Relaxed structures: Ta2Nb7

In Ta2Nb7, a fraction x of the Ta atoms was replaced by Hf. Every composition used one cell of 9 atoms with 2 of these sites, and the atoms and the lattice relaxed.

Ta2Nb7 (C2/m), relaxed in SG4 (VASP):
{"group": "C2/m", "cell": {"a": 13.526, "b": 4.623, "c": 5.441, "beta": 111.65}, "sites": [["Nb", "2a", 0, 0, 0], ["Nb", "4i", 0.054, 0.5, 0.7767], ["Nb", "4i", 0.1657, 0.5, 0.3306], ["Nb", "4i", 0.2244, 0, 0.118], ["Ta", "4i", 0.1121, 0, 0.5591]]}

Ta2Nb7 (C2/m), relaxed in r2SCAN+D3(BJ) (our DFT code):
{"group": "C2/m", "cell": {"a": 13.566, "b": 4.647, "c": 5.449, "beta": 111.72}, "sites": [["Nb", "2a", 0, 0, 0], ["Nb", "4i", 0.0536, 0.5, 0.7763], ["Nb", "4i", 0.1657, 0.5, 0.3312], ["Nb", "4i", 0.2248, 0, 0.1197], ["Ta", "4i", 0.1121, 0, 0.5602]]}

HfTaNb7 (Cm), relaxed in PBEsol (our DFT code):
{"group": "Cm", "cell": {"a": 13.625, "b": 4.665, "c": 5.46, "beta": 111.72}, "sites": [["Hf", "2a", 0.3877, 0.5, 0.4392], ["Nb", "2a", 0.0016, 0, 0.01], ["Nb", "2a", 0.0534, 0.5, 0.7769], ["Nb", "2a", 0.1618, 0.5, 0.3272], ["Nb", "2a", 0.225, 0, 0.1189], ["Nb", "2a", 0.2737, 0.5, 0.8707], ["Nb", "2a", 0.3332, 0, 0.675], ["Nb", "2a", 0.4476, 0, 0.217], ["Ta", "2a", 0.1161, 0, 0.5652]]}

HfTaNb7 (Cm), relaxed in SG4 (VASP):
{"group": "Cm", "cell": {"a": 13.627, "b": 4.664, "c": 5.462, "beta": 111.67}, "sites": [["Hf", "2a", 0.3876, 0.5, 0.4391], ["Nb", "2a", 0.0015, 0, 0.0095], ["Nb", "2a", 0.0533, 0.5, 0.7769], ["Nb", "2a", 0.1619, 0.5, 0.3274], ["Nb", "2a", 0.2251, 0, 0.1192], ["Nb", "2a", 0.2737, 0.5, 0.8709], ["Nb", "2a", 0.3332, 0, 0.6753], ["Nb", "2a", 0.4477, 0, 0.2169], ["Ta", "2a", 0.116, 0, 0.5648]]}

HfTaNb7 (Cm), relaxed in r2SCAN+D3(BJ) (our DFT code):
{"group": "Cm", "cell": {"a": 13.652, "b": 4.688, "c": 5.484, "beta": 111.69}, "sites": [["Hf", "2a", 0.3872, 0.5, 0.4362], ["Nb", "2a", 0.0015, 0, 0.0087], ["Nb", "2a", 0.0529, 0.5, 0.7766], ["Nb", "2a", 0.1613, 0.5, 0.3282], ["Nb", "2a", 0.2261, 0, 0.1224], ["Nb", "2a", 0.273, 0.5, 0.868], ["Nb", "2a", 0.3336, 0, 0.6754], ["Nb", "2a", 0.4482, 0, 0.2167], ["Ta", "2a", 0.1162, 0, 0.5679]]}

HfTaNb7 (Cm), relaxed in HSE06 (our DFT code):
{"group": "Cm", "cell": {"a": 13.64, "b": 4.709, "c": 5.527, "beta": 111.58}, "sites": [["Hf", "2a", 0.3867, 0.5, 0.4345], ["Nb", "2a", 0.0016, 0, 0.0096], ["Nb", "2a", 0.052, 0.5, 0.7764], ["Nb", "2a", 0.1597, 0.5, 0.3263], ["Nb", "2a", 0.2269, 0, 0.1252], ["Nb", "2a", 0.272, 0.5, 0.8647], ["Nb", "2a", 0.3338, 0, 0.6757], ["Nb", "2a", 0.4493, 0, 0.2156], ["Ta", "2a", 0.1179, 0, 0.572]]}

Hf2Nb7 (C2/m), relaxed in PBEsol (our DFT code):
{"group": "C2/m", "cell": {"a": 13.654, "b": 4.692, "c": 5.517, "beta": 111.37}, "sites": [["Hf", "4i", 0.1163, 0, 0.5685], ["Nb", "2a", 0, 0, 0], ["Nb", "4i", 0.0516, 0.5, 0.7834], ["Nb", "4i", 0.1614, 0.5, 0.3192], ["Nb", "4i", 0.2276, 0, 0.1314]]}

Hf2Nb7 (C2/m), relaxed in SG4 (VASP):
{"group": "C2/m", "cell": {"a": 13.662, "b": 4.688, "c": 5.519, "beta": 111.34}, "sites": [["Hf", "4i", 0.1163, 0, 0.5678], ["Nb", "2a", 0, 0, 0], ["Nb", "4i", 0.0514, 0.5, 0.7828], ["Nb", "4i", 0.1615, 0.5, 0.3185], ["Nb", "4i", 0.2277, 0, 0.1309]]}

Hf2Nb7 (C2/m), relaxed in r2SCAN+D3(BJ) (our DFT code):
{"group": "C2/m", "cell": {"a": 13.705, "b": 4.715, "c": 5.544, "beta": 111.39}, "sites": [["Hf", "4i", 0.1163, 0, 0.5686], ["Nb", "2a", 0, 0, 0], ["Nb", "4i", 0.0505, 0.5, 0.7811], ["Nb", "4i", 0.161, 0.5, 0.3165], ["Nb", "4i", 0.2283, 0, 0.1326]]}

Hf2Nb7 (C2/m), relaxed in HSE06 (our DFT code):
{"group": "C2/m", "cell": {"a": 13.739, "b": 4.715, "c": 5.607, "beta": 111.04}, "sites": [["Hf", "4i", 0.1166, 0, 0.5615], ["Nb", "2a", 0, 0, 0], ["Nb", "4i", 0.0476, 0.5, 0.7751], ["Nb", "4i", 0.159, 0.5, 0.3037], ["Nb", "4i", 0.2282, 0, 0.1288]]}
